Relaxed point defects in LiCu3P4Y8O8 (Aem2)

Each is one defect in a periodic cell, named by the atoms that it adds and removes. Nearby atoms may have rearranged, and its site needn't be the most stable one. Unless it was free, the lattice is the bulk crystal's, which may come from another functional.

Y in place of one P atom (Cu18Li6O48P23Y49, charge +2, atomic moments summing to 1.7 μB), loosely relaxed in r2SCAN:
144
Lattice="0 0 13.4279 0 -11.6309 6.714 14.0966 0 0" pbc="T T T"
Y 2.002 -0.29 0.967
Cu 7.063 -0.013 1.118
O 9.702 -0.04 1.096
Y 11.938 -0.029 1.114
P 7.023 -1.954 2.241
P 14.086 -1.79 2.261
O 2.627 -3.859 3.322
Y 9.167 -3.868 3.35
O 11.42 -3.846 3.334
Cu 14.067 -3.801 3.309
Y 4.895 -3.894 3.351
Y 5.05 -0.176 3.459
Y 11.994 -5.782 4.429
Y 2.045 -1.875 4.407
Y 2.045 -5.764 4.451
O 4.34 -5.802 4.458
Cu 7.037 -5.809 4.47
O 9.744 -5.796 4.485
O 4.297 -1.993 4.531
Cu 7.099 -1.961 4.491
O 9.73 -1.911 4.468
Y 12.018 -1.89 4.473
P 7.055 -7.741 5.581
P 7.045 -3.882 5.602
P 14.064 -3.845 5.565
P 7.024 -0.008 5.611
P 14.064 -7.778 5.657
Y 5.128 -9.693 6.527
O 2.663 -5.685 6.64
Y 9.168 -9.692 6.729
Y 4.929 -5.806 6.699
Y 9.179 -5.778 6.696
O 11.532 -5.784 6.707
Li 13.68 -5.777 6.697
Li 0.3 -1.872 6.671
O 2.492 -1.893 6.721
Y 4.862 -1.929 6.734
Y 9.16 -1.925 6.712
O 11.434 -1.906 6.705
O 11.465 -9.693 6.813
O 2.348 -9.695 6.906
Li 0.293 -9.694 7.104
Y 1.998 -7.468 7.685
O 4.311 -11.597 7.787
O 4.31 -7.786 7.785
Cu 7.061 -7.74 7.831
O 9.703 -7.715 7.809
Y 11.942 -7.723 7.829
Y 2.063 -3.854 7.818
Cu 7.025 -3.866 7.832
O 9.742 -3.865 7.811
O 4.326 -3.833 7.818
Y 11.987 -3.803 7.82
Cu 7.024 -0.001 7.842
O 4.328 -0.017 7.859
Y 11.989 -0.032 7.867
Y 3.472 -9.693 8.932
P 6.997 -9.689 8.955
P 14.089 -5.96 8.962
P 7.022 -5.795 8.955
P 14.042 -1.952 8.96
P 7.057 -1.934 8.952
Cu 0.07 -11.146 9.815
Cu 0.061 -8.257 9.8
O 2.632 -11.576 10.014
O 11.406 -11.579 10.036
O 2.64 -7.804 10.019
O 11.406 -7.807 10.038
Cu 14.068 -3.961 10.027
O 2.627 -3.895 10.038
O 11.42 -3.907 10.05
Y 9.148 -11.627 10.077
Y 9.147 -7.759 10.074
Y 4.895 -3.861 10.063
Y 9.167 -3.886 10.063
O 2.629 -0.013 10.11
Y 4.891 -0.011 10.085
Y 9.172 -0.006 10.08
O 11.42 -0.004 10.088
Cu 14.068 -0.018 10.124
Y 5.048 -7.578 10.174
Y 2.049 -5.88 11.121
Y 11.992 -1.974 11.146
O 4.325 -9.694 11.173
Cu 7.029 -9.692 11.202
O 9.696 -9.693 11.237
Y 11.948 -9.695 11.203
Y 12.015 -5.864 11.184
O 4.299 -5.758 11.247
Cu 7.102 -5.794 11.205
O 9.727 -5.846 11.182
Y 2.049 -1.992 11.168
O 4.342 -1.955 11.17
O 9.745 -1.959 11.199
Cu 7.034 -1.946 11.182
Y 1.996 -9.691 11.478
P 14.068 -11.578 12.169
P 14.066 -7.806 12.165
P 7.026 -7.743 12.326
P 7.044 -3.867 12.316
P 14.064 -3.906 12.281
P 7.055 -0.01 12.296
Y 4.927 -9.692 13.433
Li 13.706 -9.69 13.448
Li 0.298 -5.886 13.386
O 2.493 -5.862 13.435
O 11.431 -5.85 13.417
Y 4.866 -5.827 13.447
Y 9.157 -5.828 13.427
O 2.67 -2.074 13.354
Y 9.177 -1.974 13.408
O 11.532 -1.971 13.425
Li 13.675 -1.976 13.416
Y 4.932 -1.947 13.413
Y 9.177 -9.693 13.461
O 11.541 -9.69 13.457
O 2.661 -9.692 13.565
Y 11.982 -3.956 14.535
Y 2.069 -3.904 14.531
O 4.33 -3.924 14.532
Cu 7.024 -3.887 14.547
O 9.741 -3.887 14.523
Y 2.07 -11.597 14.63
O 9.743 -11.614 14.551
Y 2.074 -7.789 14.634
Cu 7.023 -7.753 14.558
O 9.742 -7.771 14.551
O 4.329 -7.738 14.577
Y 11.986 -7.721 14.585
P -0.001 -9.697 15.712
P 7.035 -9.691 15.664
P 7.055 -5.815 15.667
P 14.043 -5.808 15.686
O 11.419 -7.755 16.804
O 2.63 -7.746 16.827
Y 4.891 -7.744 16.802
Y 9.171 -7.747 16.794
Cu 14.068 -7.749 16.84
O 4.281 -9.694 17.919
Cu 7.138 -9.694 17.883
Y 2.015 -9.697 17.978
O 9.745 -9.693 17.956
Y 12.024 -9.696 17.959
P 14.066 -11.607 19.084

Y in place of one P atom (Cu18Li6O48P23Y49, charge +4), loosely relaxed in r2SCAN:
144
Lattice="0 0 13.4279 0 -11.6309 6.714 14.0966 0 0" pbc="T T T"
Y 1.943 -0.313 0.953
Cu 7.09 -0.015 1.117
O 9.687 -0.037 1.102
Y 11.932 -0.022 1.12
P 7.005 -1.955 2.243
P 14.092 -1.785 2.262
Y 9.173 -3.876 3.35
O 2.626 -3.843 3.321
O 11.424 -3.845 3.33
Cu 14.068 -3.798 3.303
Y 4.891 -3.9 3.355
Y 9.157 -0.002 3.368
Y 5.129 -0.205 3.487
Y 11.997 -5.776 4.431
Y 2.034 -1.874 4.411
Y 2.039 -5.758 4.45
O 4.335 -5.807 4.458
Cu 7.042 -5.807 4.465
O 9.748 -5.795 4.484
O 4.292 -1.955 4.505
Cu 7.129 -1.968 4.499
O 9.717 -1.913 4.47
Y 12.017 -1.896 4.47
P 7.052 -7.733 5.575
P 7.048 -3.888 5.605
P 14.072 -3.847 5.56
P 7.009 -0.006 5.615
P 14.078 -7.784 5.66
Y 5.243 -9.696 6.471
O 2.667 -5.694 6.65
Y 9.181 -9.692 6.725
Y 4.932 -5.802 6.691
Y 9.191 -5.773 6.69
O 11.541 -5.79 6.71
Li 13.66 -5.775 6.695
Li 0.248 -1.872 6.669
O 2.506 -1.886 6.707
Y 4.86 -1.936 6.734
Y 9.169 -1.931 6.72
O 11.443 -1.905 6.702
O 11.461 -9.693 6.807
Li 0.268 -9.693 7.146
O 2.282 -9.696 7.057
Y 1.944 -7.442 7.669
O 4.295 -11.537 7.773
O 4.291 -7.844 7.764
Cu 7.084 -7.737 7.831
O 9.687 -7.719 7.814
Y 11.936 -7.729 7.831
Cu 7.025 -3.87 7.834
O 9.745 -3.868 7.812
Y 2.059 -3.839 7.808
O 4.324 -3.837 7.823
Y 11.991 -3.803 7.817
Cu 7.024 -0.003 7.842
O 4.325 -0.018 7.859
Y 11.993 -0.034 7.875
Y 3.513 -9.695 8.911
P 7.056 -1.936 8.95
P 6.955 -9.689 8.957
P 14.094 -5.967 8.965
P 7.003 -5.794 8.957
P 14.052 -1.952 8.962
Cu 0.043 -11.142 9.821
Cu 0.031 -8.259 9.806
O 11.404 -11.584 10.042
O 2.643 -11.507 9.962
O 2.658 -7.874 9.968
O 11.403 -7.8 10.042
Cu 14.067 -3.965 10.021
O 2.63 -3.912 10.038
O 11.425 -3.912 10.048
Y 9.156 -7.751 10.079
Y 4.895 -3.855 10.067
Y 9.174 -3.878 10.061
O 2.627 -0.004 10.119
Y 4.885 -0.009 10.08
Y 9.181 -0.014 10.071
O 11.427 -0.004 10.093
Cu 14.064 -0.021 10.129
Y 5.118 -7.55 10.204
O 4.302 -9.696 11.142
Y 2.039 -5.882 11.127
Y 11.995 -1.98 11.144
Cu 7.068 -9.69 11.206
O 9.679 -9.692 11.236
Y 11.941 -9.693 11.198
Y 12.014 -5.862 11.183
O 4.294 -5.798 11.224
Cu 7.131 -5.782 11.212
O 9.716 -5.84 11.186
Y 2.041 -2.002 11.165
O 9.748 -1.961 11.198
O 4.335 -1.947 11.171
Cu 7.041 -1.945 11.176
Y 1.953 -9.693 11.508
P 14.078 -11.575 12.164
P 14.08 -7.812 12.161
P 7.009 -7.739 12.33
P 7.04 -3.859 12.32
P 14.075 -3.905 12.276
P 7.055 -0.018 12.289
Y 4.928 -9.694 13.442
Li 0.233 -5.889 13.384
O 2.51 -5.87 13.423
O 11.443 -5.85 13.417
Y 9.167 -5.823 13.436
O 2.673 -2.06 13.366
Y 4.934 -1.956 13.403
Y 9.189 -1.98 13.404
O 11.539 -1.964 13.425
Li 13.655 -1.978 13.412
Y 9.189 -9.692 13.471
O 11.552 -9.692 13.455
Li 13.674 -9.691 13.455
Y 4.865 -5.818 13.453
O 2.659 -9.693 13.551
O 9.749 -11.615 14.549
O 9.747 -7.768 14.549
Y 11.984 -3.951 14.532
Y 2.064 -3.918 14.519
O 4.326 -3.917 14.54
O 9.743 -3.886 14.523
Y 2.064 -11.599 14.635
Y 2.068 -7.786 14.637
Cu 7.023 -7.75 14.558
O 4.326 -7.739 14.573
Y 11.988 -7.723 14.59
Cu 7.025 -3.883 14.55
P 0.006 -9.697 15.718
P 7.043 -9.691 15.656
P 7.055 -5.813 15.665
P 14.051 -5.808 15.688
O 2.63 -7.756 16.833
O 11.427 -7.755 16.806
Y 4.886 -7.746 16.797
Y 9.181 -7.74 16.786
Cu 14.063 -7.746 16.845
Cu 7.186 -9.693 17.871
Y 2.002 -9.696 17.973
O 4.27 -9.697 17.956
O 9.731 -9.693 17.952
Y 12.024 -9.695 17.958
P 14.078 -11.6 19.086

Y in place of one P atom (Cu18Li6O48P23Y49, charge -2, atomic moments summing to 1.3 μB), loosely relaxed in r2SCAN:
144
Lattice="0 0 13.4279 0 -11.6309 6.714 14.0966 0 0" pbc="T T T"
Y 2.088 -0.071 1.114
P 7.008 -1.927 2.22
P 14.077 -1.864 2.224
O 2.708 -4.015 3.29
O 11.374 -4.015 3.298
Y 4.922 -3.858 3.336
Y 9.12 -3.837 3.268
Y 4.939 -0.021 3.34
Cu 14.015 -3.792 3.44
Y 11.639 -1.825 3.731
Y 2.183 -1.905 4.063
Y 11.971 -5.851 4.41
Y 2.106 -5.821 4.493
O 4.377 -5.834 4.475
Cu 7.071 -5.791 4.465
O 9.729 -5.842 4.504
Cu 7.08 -1.926 4.472
O 9.634 -1.878 4.548
O 4.305 -1.947 4.62
P 7.047 -7.726 5.593
P 14.091 -7.724 5.573
P 7.055 -3.861 5.598
P 0.374 -3.818 5.649
Y 13.396 -1.43 5.984
Li 0.264 -9.69 6.732
O 2.534 -9.681 6.707
Y 4.889 -9.688 6.705
Y 9.159 -9.604 6.661
O 11.456 -9.605 6.687
O 2.722 -5.941 6.722
Y 4.98 -5.897 6.69
Y 9.212 -5.771 6.703
Li 13.774 -5.751 6.686
O 11.613 -5.739 6.692
Li 1.449 -2.022 6.786
Y 4.956 -1.945 6.826
Y 9.193 -1.882 6.75
O 11.438 -1.82 6.973
O 9.679 -11.528 7.584
O 2.944 -2.027 7.589
Y 11.932 -11.568 7.727
O 4.351 -11.578 7.758
Cu 7.013 -11.621 7.797
Y 12.039 -7.763 7.842
Cu 7.063 -7.746 7.827
O 9.783 -7.678 7.796
Cu 7.038 -3.885 7.839
O 9.76 -3.867 7.821
Y 2.087 -7.767 7.857
O 4.368 -7.816 7.859
O 4.483 -4.117 7.91
Y 11.988 -3.822 7.911
Y 2.253 -4.125 7.984
P 14.068 -1.86 8.808
P 7.054 -9.681 8.931
P 14.079 -9.73 9.007
P 0.041 -5.813 8.964
P 7.113 -5.823 8.96
P 7.04 -1.932 8.959
O 11.238 -11.354 9.838
Y 9.051 -11.594 9.939
O 2.723 -11.509 10.005
Y 9.172 -7.717 10.049
O 11.421 -7.715 10.043
Cu 0.028 -3.795 9.985
Y 4.935 -7.766 10.078
O 2.678 -7.75 10.07
Cu 14.078 -7.748 10.08
Y 4.967 -3.893 10.125
Y 9.149 -3.878 10.079
O 11.412 -3.888 10.07
O 2.71 -3.944 10.162
Cu 13.98 -11.603 10.359
Y 11.986 -1.922 11.122
Y 2.11 -9.702 11.166
O 4.375 -9.672 11.19
Cu 7.057 -9.685 11.174
Y 11.92 -9.677 11.178
O 9.66 -9.621 11.216
O 4.355 -5.855 11.225
Y 2.076 -5.849 11.203
Cu 7.038 -5.816 11.192
O 9.75 -5.807 11.183
Y 12.034 -5.815 11.19
Y 2.095 -1.938 11.151
O 4.367 -1.943 11.174
Cu 7.061 -1.936 11.207
O 9.713 -1.947 11.18
P 14.088 -3.893 12.235
P 7.013 -11.616 12.313
P 14.076 -7.876 12.325
P 7.029 -7.743 12.306
P 7.033 -3.875 12.304
Li 0.027 -10.103 13.226
O 11.558 -1.951 13.304
O 2.615 -1.937 13.32
O 2.62 -9.677 13.42
Y 4.935 -9.657 13.404
Y 9.117 -9.645 13.419
Li 0.205 -5.838 13.416
O 2.526 -5.836 13.431
Y 4.883 -5.823 13.423
Y 9.164 -5.845 13.384
O 11.471 -5.85 13.382
Y 4.883 -1.934 13.445
Li 13.808 -1.942 13.373
O 11.388 -9.634 13.453
Y 9.233 -1.946 13.492
O 9.72 -3.981 14.419
Y 2.062 -7.78 14.54
O 4.325 -7.736 14.529
Cu 7.023 -7.725 14.542
O 9.725 -7.724 14.54
Y 12.016 -7.733 14.509
O 4.343 -3.922 14.46
Cu 7.017 -3.868 14.526
Y 11.963 -3.901 14.498
Y 2.089 -3.802 14.545
Cu 7.038 -11.603 14.563
O 4.445 -11.475 14.6
O 9.628 -11.541 14.623
Y 2.231 -11.512 14.704
Y 11.827 -11.413 14.766
P 14.089 -9.689 15.621
P 7.041 -9.647 15.678
P 7.029 -5.791 15.658
P 14.047 -5.751 15.698
O 11.417 -7.752 16.749
Cu 0.007 -7.741 16.742
Cu 0.013 -11.624 16.765
Y 4.96 -11.611 16.838
O 2.657 -7.76 16.758
Y 4.915 -7.734 16.772
Y 9.153 -7.737 16.765
O 2.709 -11.581 16.892
Y 9.092 -11.597 16.866
O 11.344 -11.565 16.918
Y 2.073 -9.657 17.905
Cu 7.014 -9.658 17.911
O 4.346 -9.636 17.931
O 9.722 -9.625 17.905
Y 12.03 -9.635 17.94
P 6.997 -11.611 19.005
P 14.074 -11.611 18.986

Y in place of one P atom (Cu18Li6O48P23Y49, charge -4), loosely relaxed in r2SCAN:
144
Lattice="0 0 13.4279 0 -11.6309 6.714 14.0966 0 0" pbc="T T T"
O 4.383 -0.07 1.128
Cu 7.067 -0.016 1.141
Y 2.116 -0.202 1.228
O 9.642 -0.177 1.198
Y 11.814 -0.251 1.365
P 0.001 -2 2.275
P 7.006 -1.96 2.272
Cu 0.016 -3.923 3.379
O 2.66 -3.888 3.366
Y 4.916 -3.899 3.381
Y 9.151 -3.893 3.397
O 11.408 -3.893 3.37
O 2.691 -0.064 3.396
Y 4.935 -0.009 3.386
Y 9.099 -0.023 3.442
O 11.311 -0.2 3.499
Y 11.992 -5.814 4.42
Y 2.091 -5.811 4.513
O 4.37 -5.8 4.504
Cu 7.058 -5.835 4.5
O 9.735 -5.835 4.487
Y 2.055 -1.952 4.462
O 4.337 -1.971 4.503
Cu 7.025 -1.955 4.511
O 9.684 -2.033 4.548
Y 12.022 -2.003 4.57
P 14.09 -0.006 5.46
P 0.164 -7.833 5.616
P 7.018 -7.764 5.615
P 0.008 -3.897 5.617
P 7.021 -3.893 5.621
Li 1.498 -9.654 6.156
O 11.541 -10.153 6.508
O 11.589 -5.731 6.606
Li 13.706 -5.865 6.707
Y 4.961 -5.784 6.709
O 2.697 -5.719 6.72
O 2.523 -1.96 6.702
Y 4.882 -1.976 6.701
Li 0.316 -1.901 6.708
Y 9.16 -1.909 6.728
O 11.444 -1.913 6.744
Y 9.31 -9.778 6.765
Y 9.238 -5.789 6.806
Y 4.823 -9.675 6.863
O 2.538 -9.667 7.525
Y 13.506 -9.612 7.589
O 9.726 -7.819 7.714
O 4.373 -0.088 7.701
Cu 7.095 -7.754 7.842
O 9.725 -3.757 7.797
Y 12.016 -0.036 7.828
O 4.391 -7.652 7.864
Y 2.063 -3.872 7.865
Cu 7.06 -3.869 7.854
Y 11.981 -3.857 7.928
O 4.347 -3.846 7.863
Y 2.122 -7.506 7.96
Y 11.791 -7.308 8.272
P 7.041 -9.692 8.958
P 7.081 -5.807 8.974
P 0.028 -5.713 9
P 7.035 -1.924 8.962
P 14.045 -1.883 8.973
Cu 14.066 -11.469 9.839
Cu 14.078 -7.862 9.887
Y 9.196 -3.945 10.042
O 2.713 -0.191 9.972
O 2.701 -7.675 10.123
Y 4.947 -7.734 10.102
Y 9.134 -7.68 10.122
O 2.677 -3.85 10.086
Y 4.929 -3.85 10.088
Cu 0.01 -3.795 10.11
O 11.42 -3.729 10.153
O 11.32 -7.687 10.403
Y 11.994 -9.726 10.99
Y 2.036 -9.68 11.077
O 4.375 -9.685 11.115
Cu 7.033 -9.683 11.205
O 9.702 -9.74 11.245
Y 2.063 -5.787 11.172
O 4.353 -5.775 11.207
Cu 7.064 -5.8 11.221
Y 11.964 -5.728 11.231
Y 2.111 -1.934 11.233
O 4.388 -1.942 11.229
Cu 7.045 -1.928 11.196
O 9.72 -1.886 11.221
Y 11.986 -1.891 11.187
O 9.68 -5.694 11.38
P 0.013 -7.755 12.205
P 7.043 -11.626 12.324
P 7.068 -7.747 12.327
P 7.019 -3.862 12.334
P 14.087 -3.851 12.342
O 2.646 -9.7 13.22
Li 13.663 -9.698 13.312
Y 9.242 -9.69 13.429
O 11.558 -9.696 13.449
Li 0.327 -5.856 13.413
O 2.53 -5.785 13.41
Y 4.882 -5.777 13.408
Y 4.953 -1.966 13.436
Y 9.146 -2.012 13.408
O 11.515 -2.028 13.409
Li 13.824 -1.879 13.43
Y 4.879 -9.694 13.465
Y 9.162 -5.816 13.504
O 11.439 -5.821 13.497
O 2.697 -2.034 13.453
O 4.375 -7.663 14.411
Y 2.125 -11.514 14.483
Y 2.127 -7.878 14.477
Y 12.021 -7.728 14.538
Cu 7.03 -11.618 14.553
O 9.747 -11.602 14.56
Cu 7.031 -7.766 14.558
O 9.756 -7.784 14.572
Y 2.066 -3.881 14.575
O 4.348 -3.916 14.58
Cu 7.026 -3.895 14.574
O 9.741 -3.875 14.582
Y 12.035 -3.949 14.583
P 14.078 -9.696 15.594
P 7 -9.691 15.693
P 14.056 -5.852 15.684
P 7.051 -5.83 15.688
Y 4.921 -11.599 16.722
Y 4.923 -7.782 16.733
O 2.709 -7.573 16.695
Cu 0.024 -11.598 16.817
Y 9.149 -11.616 16.805
O 11.417 -11.622 16.776
Cu 0.003 -7.781 16.793
Y 9.166 -7.767 16.82
O 11.439 -7.76 16.791
Y 2.236 -9.692 17.273
Y 12.024 -9.724 17.837
Cu 7.018 -9.696 17.943
O 9.741 -9.677 17.898
O 4.243 -9.698 18.1
P 7.069 -11.624 19.048
P 0.251 -11.54 19.06

Y in place of one P atom (Cu18Li6O48P23Y49, charge +3, atomic moments summing to 0.8 μB), loosely relaxed in r2SCAN:
144
Lattice="0 0 13.4279 0 -11.6309 6.714 14.0966 0 0" pbc="T T T"
Y 1.962 -0.317 0.959
Cu 7.087 -0.014 1.12
O 9.691 -0.039 1.1
Y 11.933 -0.02 1.118
P 7.006 -1.957 2.242
P 14.09 -1.794 2.26
O 2.63 -3.85 3.321
O 11.42 -3.845 3.33
Cu 14.068 -3.802 3.307
Y 4.896 -3.899 3.357
Y 9.167 -3.872 3.352
Y 5.099 -0.199 3.475
Y 2.042 -5.759 4.449
Y 11.999 -5.776 4.43
Y 2.039 -1.877 4.413
O 4.338 -5.812 4.453
Cu 7.036 -5.808 4.468
O 9.75 -5.795 4.482
O 4.296 -1.968 4.528
Cu 7.12 -1.965 4.495
O 9.722 -1.91 4.469
Y 12.019 -1.896 4.473
P 7.066 -7.736 5.58
P 7.05 -3.884 5.603
P 14.066 -3.847 5.563
P 7.021 -0.008 5.615
P 14.074 -7.781 5.658
Y 5.186 -9.692 6.526
O 2.661 -5.686 6.639
Y 9.171 -9.69 6.72
Y 4.93 -5.799 6.69
Y 9.183 -5.773 6.687
O 11.537 -5.792 6.71
Li 13.666 -5.777 6.696
Li 0.259 -1.871 6.669
O 2.503 -1.884 6.719
Y 4.862 -1.935 6.737
Y 9.161 -1.93 6.718
O 11.437 -1.905 6.706
O 11.459 -9.693 6.804
O 2.29 -9.702 7.013
Li 0.275 -9.694 7.135
Y 1.964 -7.444 7.676
O 4.293 -11.587 7.792
O 4.292 -7.797 7.776
Cu 7.079 -7.737 7.833
O 9.694 -7.715 7.814
Y 11.94 -7.731 7.83
Cu 7.025 -3.866 7.833
O 9.743 -3.869 7.813
Y 2.06 -3.839 7.809
O 4.324 -3.835 7.823
Y 11.988 -3.805 7.817
Cu 7.024 -0.002 7.844
O 4.327 -0.017 7.858
Y 11.992 -0.03 7.87
Y 3.507 -9.691 8.907
P 6.972 -9.687 8.96
P 14.093 -5.959 8.964
P 7.001 -5.791 8.955
P 14.048 -1.952 8.96
P 7.057 -1.934 8.953
Cu 0.04 -11.158 9.82
Cu 0.03 -8.247 9.804
O 2.645 -11.554 9.966
O 11.404 -11.585 10.04
O 2.666 -7.828 9.973
O 11.404 -7.801 10.041
Cu 14.068 -3.961 10.025
O 2.631 -3.906 10.038
O 11.42 -3.911 10.048
Y 9.151 -11.627 10.081
Y 9.152 -7.76 10.077
Y 4.898 -3.854 10.07
Y 9.168 -3.879 10.063
O 2.628 -0.004 10.113
Y 4.889 0.001 10.084
Y 9.175 -0.009 10.077
O 11.425 -0.008 10.09
Cu 14.065 -0.02 10.125
Y 5.101 -7.551 10.198
O 4.332 -9.696 11.145
Y 2.044 -5.881 11.13
Y 11.997 -1.98 11.146
Cu 7.041 -9.692 11.208
O 9.692 -9.692 11.24
Y 11.95 -9.694 11.199
Y 12.014 -5.862 11.186
O 4.301 -5.78 11.243
Cu 7.128 -5.788 11.207
O 9.718 -5.845 11.183
Y 2.047 -1.999 11.165
O 9.751 -1.961 11.196
O 4.34 -1.942 11.167
Cu 7.035 -1.946 11.181
Y 1.983 -9.692 11.45
P 14.073 -11.578 12.164
P 14.075 -7.808 12.159
P 7.015 -7.74 12.331
P 7.048 -3.864 12.318
P 14.067 -3.905 12.279
P 7.068 -0.014 12.295
Y 4.927 -9.693 13.441
Li 13.694 -9.691 13.446
Li 0.246 -5.889 13.384
O 2.507 -5.871 13.434
Y 9.159 -5.824 13.432
O 11.436 -5.85 13.418
O 2.668 -2.073 13.354
Y 4.935 -1.952 13.406
Y 9.181 -1.979 13.402
O 11.535 -1.963 13.427
Li 13.66 -1.977 13.413
O 2.664 -9.693 13.532
Y 9.18 -9.692 13.472
O 11.547 -9.691 13.453
Y 4.867 -5.82 13.452
Y 11.983 -3.951 14.531
Y 2.065 -3.918 14.522
O 4.326 -3.919 14.539
Cu 7.024 -3.886 14.548
O 9.742 -3.887 14.526
Y 2.068 -11.59 14.627
O 9.747 -11.616 14.551
Y 2.072 -7.794 14.629
Cu 7.024 -7.751 14.559
O 9.744 -7.767 14.551
O 4.327 -7.74 14.575
Y 11.987 -7.726 14.587
P 0.005 -9.697 15.712
P 7.034 -9.69 15.663
P 7.054 -5.813 15.667
P 14.047 -5.809 15.687
O 2.629 -7.754 16.829
Y 4.889 -7.755 16.801
O 11.424 -7.752 16.805
Y 9.175 -7.744 16.793
Cu 14.065 -7.748 16.842
Cu 7.162 -9.693 17.878
O 9.744 -9.693 17.949
Y 2.008 -9.698 17.977
O 4.268 -9.692 17.962
Y 12.027 -9.696 17.955
P 14.073 -11.603 19.085

Y in place of one P atom (Cu18Li6O48P23Y49, charge +1, atomic moments summing to 0.9 μB), loosely relaxed in r2SCAN:
144
Lattice="0 0 13.4279 0 -11.6309 6.714 14.0966 0 0" pbc="T T T"
Y 1.998 -0.301 0.978
Cu 7.076 -0.014 1.115
O 9.702 -0.045 1.095
Y 11.94 -0.026 1.119
P 7.018 -1.957 2.237
P 14.088 -1.794 2.257
O 2.625 -3.875 3.326
Y 4.891 -3.882 3.35
O 11.42 -3.851 3.329
Cu 14.071 -3.806 3.307
Y 9.164 -3.868 3.353
Y 5.048 -0.186 3.44
Y 2.052 -5.764 4.448
Y 11.998 -5.782 4.433
Y 2.044 -1.87 4.391
O 4.348 -5.807 4.454
Cu 7.023 -5.805 4.472
O 9.75 -5.797 4.483
Cu 7.094 -1.958 4.488
O 9.736 -1.911 4.468
Y 12.022 -1.897 4.472
O 4.29 -1.988 4.552
P 7.071 -7.739 5.578
P 7.055 -3.877 5.601
P 14.058 -3.847 5.564
P 7.032 -0.006 5.607
P 14.058 -7.779 5.659
Y 5.155 -9.695 6.527
O 2.663 -5.684 6.62
Y 9.17 -9.689 6.728
Y 4.928 -5.809 6.715
Y 9.179 -5.774 6.693
O 11.532 -5.786 6.71
Li 13.685 -5.777 6.696
Li 0.317 -1.877 6.67
O 2.486 -1.886 6.731
Y 4.855 -1.926 6.733
Y 9.156 -1.926 6.712
O 11.431 -1.904 6.706
O 11.462 -9.694 6.816
O 2.323 -9.699 6.923
Li 0.292 -9.694 7.125
Y 1.998 -7.452 7.691
O 4.309 -11.545 7.802
O 4.303 -7.833 7.78
Cu 7.063 -7.739 7.828
O 9.709 -7.708 7.807
Y 11.947 -7.724 7.83
Y 2.069 -3.859 7.818
Cu 7.022 -3.862 7.831
O 9.744 -3.865 7.814
O 4.327 -3.818 7.811
Y 11.989 -3.804 7.817
Cu 7.022 0.001 7.84
O 4.328 -0.014 7.862
Y 11.991 -0.031 7.866
Y 3.449 -9.692 8.93
P 7.013 -5.793 8.949
P 7.028 -9.688 8.953
P 14.086 -5.954 8.962
P 7.065 -1.931 8.953
P 14.038 -1.949 8.959
Cu 0.071 -11.157 9.822
Cu 0.056 -8.245 9.805
O 11.403 -11.584 10.04
O 2.61 -11.547 10.014
O 2.624 -7.845 10.013
O 11.404 -7.804 10.039
Cu 14.076 -3.956 10.029
O 2.621 -3.882 10.041
O 11.416 -3.906 10.048
Y 9.145 -11.624 10.079
Y 9.147 -7.764 10.075
Y 4.887 -3.878 10.063
Y 9.161 -3.884 10.066
O 2.632 -0.003 10.114
Y 4.896 -0.003 10.09
Y 9.171 -0.006 10.078
O 11.422 -0.007 10.086
Cu 14.069 -0.018 10.127
Y 5.045 -7.573 10.153
O 4.317 -9.706 11.149
Y 2.047 -5.89 11.103
Y 11.996 -1.977 11.148
Cu 6.997 -9.693 11.197
O 9.707 -9.693 11.24
Y 11.955 -9.693 11.198
Y 12.017 -5.86 11.186
Cu 7.099 -5.801 11.199
O 9.728 -5.847 11.18
Y 2.06 -1.991 11.166
Cu 7.02 -1.952 11.183
O 9.752 -1.956 11.197
O 4.355 -1.95 11.164
O 4.294 -5.751 11.268
Y 1.984 -9.688 11.484
P 14.061 -11.583 12.172
P 14.061 -7.802 12.168
P 7.023 -7.747 12.324
P 7.06 -3.874 12.314
P 14.055 -3.904 12.283
P 7.063 -0.013 12.292
O 2.671 -2.076 13.334
Y 4.929 -9.693 13.424
Li 13.712 -9.691 13.449
Li 0.319 -5.881 13.383
O 2.487 -5.868 13.445
O 11.425 -5.851 13.418
Y 4.855 -5.832 13.445
Y 9.15 -5.827 13.425
Y 9.177 -1.981 13.405
O 11.532 -1.965 13.427
Li 13.675 -1.975 13.414
Y 4.936 -1.942 13.429
Y 9.172 -9.691 13.459
O 11.54 -9.692 13.453
O 2.659 -9.696 13.57
O 9.746 -11.614 14.549
Y 11.984 -3.954 14.528
Y 2.081 -3.895 14.528
O 4.335 -3.936 14.527
Cu 7.018 -3.891 14.543
O 9.744 -3.888 14.527
Y 2.072 -11.596 14.638
Y 2.075 -7.791 14.638
Cu 7.021 -7.752 14.557
O 9.743 -7.77 14.551
O 4.327 -7.747 14.586
Y 11.985 -7.724 14.581
P 7.042 -9.69 15.663
P 14.092 -9.697 15.712
P 7.062 -5.815 15.668
P 14.038 -5.811 15.684
O 11.419 -7.753 16.801
O 2.627 -7.748 16.828
Y 4.892 -7.746 16.804
Y 9.17 -7.747 16.795
Cu 14.071 -7.75 16.843
O 4.282 -9.684 17.923
Cu 7.141 -9.694 17.88
Y 2.015 -9.695 18.001
O 9.756 -9.693 17.952
Y 12.029 -9.695 17.962
P 14.063 -11.604 19.087
